Relaxed crystal structures

PdSi2O6 (C2/m), relaxed in r2SCAN+rVV10:
{"group": "C2/m", "cell": {"a": 5.277, "b": 9.007, "c": 9.853, "beta": 111.01}, "sites": [["Pd", "4g", 0, 0.3391, 0], ["Si", "8j", 0.5107, 0.3327, 0.2963], ["O", "8j", 0.3991, 0.3279, 0.1169], ["O", "4i", 0.4459, 0, 0.1166], ["O", "4i", 0.578, 0.5, 0.3539], ["O", "8j", 0.7842, 0.2351, 0.3532]]}

KPd2AlO6 (P-31m), relaxed in r2SCAN+rVV10:
{"group": "P-31m", "cell": {"a": 5.096, "c": 6.489}, "sites": [["Al", "1a", 0, 0, 0], ["K", "1b", 0, 0, 0.5], ["Pd", "2c", "1/3", "2/3", 0], ["O", "6k", 0.321, 0, 0.1546]]}

NaPd2AlO6 (P-31m), relaxed in r2SCAN+rVV10:
{"group": "P-31m", "cell": {"a": 5.076, "c": 5.765}, "sites": [["Al", "1a", 0, 0, 0], ["Na", "1b", 0, 0, 0.5], ["Pd", "2c", "1/3", "2/3", 0], ["O", "6k", 0.3197, 0, 0.1752]]}

NaPd2AlO6 (C2/m), relaxed in r2SCAN+rVV10:
{"group": "C2/m", "cell": {"a": 5.113, "b": 8.823, "c": 5.715, "beta": 105.95}, "sites": [["Al", "2b", 0, 0.5, 0], ["Pd", "4g", 0, 0.1675, 0], ["Na", "2c", 0, 0, 0.5], ["O", "4i", 0.2294, 0, 0.1833], ["O", "8j", 0.2174, 0.3413, 0.1816]]}

LiPd2AlO6 (C2/m), relaxed in r2SCAN+rVV10:
{"group": "C2/m", "cell": {"a": 5.112, "b": 8.814, "c": 5.053, "beta": 108.75}, "sites": [["Al", "2b", 0, 0.5, 0], ["Pd", "4g", 0, 0.1681, 0], ["Li", "2c", 0, 0, 0.5], ["O", "4i", 0.2341, 0, 0.2127], ["O", "8j", 0.2285, 0.3434, 0.2082]]}

NaPd2AlO6 (Cmcm), relaxed in r2SCAN+rVV10:
{"group": "Cmcm", "cell": {"a": 8.817, "b": 5.11, "c": 11.121}, "sites": [["Al", "4a", 0, 0, 0], ["Pd", "8e", 0.3325, 0, 0], ["Na", "4c", 0, 0.6524, 0.25], ["O", "8f", 0, 0.3271, 0.0907], ["O", "16h", 0.1586, 0.8384, 0.0898]]}

PdTi2O6 (P-31m), relaxed in r2SCAN+rVV10:
{"group": "P-31m", "cell": {"a": 5.172, "c": 4.477}, "sites": [["Pd", "1a", 0, 0, 0], ["Ti", "2c", "1/3", "2/3", 0], ["O", "6k", 0.3391, 0, 0.2182]]}

NaPd2AlO6 (Cm), relaxed in r2SCAN+rVV10:
{"group": "Cm", "cell": {"a": 5.097, "b": 8.804, "c": 5.946, "beta": 108.14}, "sites": [["Al", "2a", 0, 0, 0], ["Pd", "4b", 0.0076, 0.3329, 0.015], ["Na", "2a", 0.1852, 0, 0.5193], ["O", "2a", 0.3882, 0, 0.1887], ["O", "4b", 0.9126, 0.1577, 0.1884], ["O", "2a", 0.6124, 0, 0.8323], ["O", "4b", 0.1055, 0.1609, 0.8333]]}

NaPd2AlO6 (C2), relaxed in r2SCAN+rVV10:
{"group": "C2", "cell": {"a": 5.099, "b": 8.844, "c": 5.77, "beta": 107.88}, "sites": [["Al", "2a", 0, 0.5, 0], ["Pd", "2a", 0, 0.1641, 0], ["Pd", "2a", 0, 0.8316, 0], ["Na", "2b", 0, 0.3236, 0.5], ["O", "4c", 0.2444, -0.0033, 0.1819], ["O", "4c", 0.2216, 0.3369, 0.1817], ["O", "4c", 0.226, 0.6604, 0.1835]]}

NaPd2AlO6 (R3), relaxed in r2SCAN+rVV10:
{"group": "R3", "cell": {"a": 5.154, "c": 13.409}, "sites": [["Pd", "3a", 0, 0, 0.16], ["Pd", "3a", 0, 0, 0.8454], ["Na", "3a", 0, 0, 0.3735], ["Al", "3a", 0, 0, 0.6423], ["O", "9b", 0.3086, -0.0275, 0.2468], ["O", "9b", -0.3048, -0.0513, 0.7493]]}
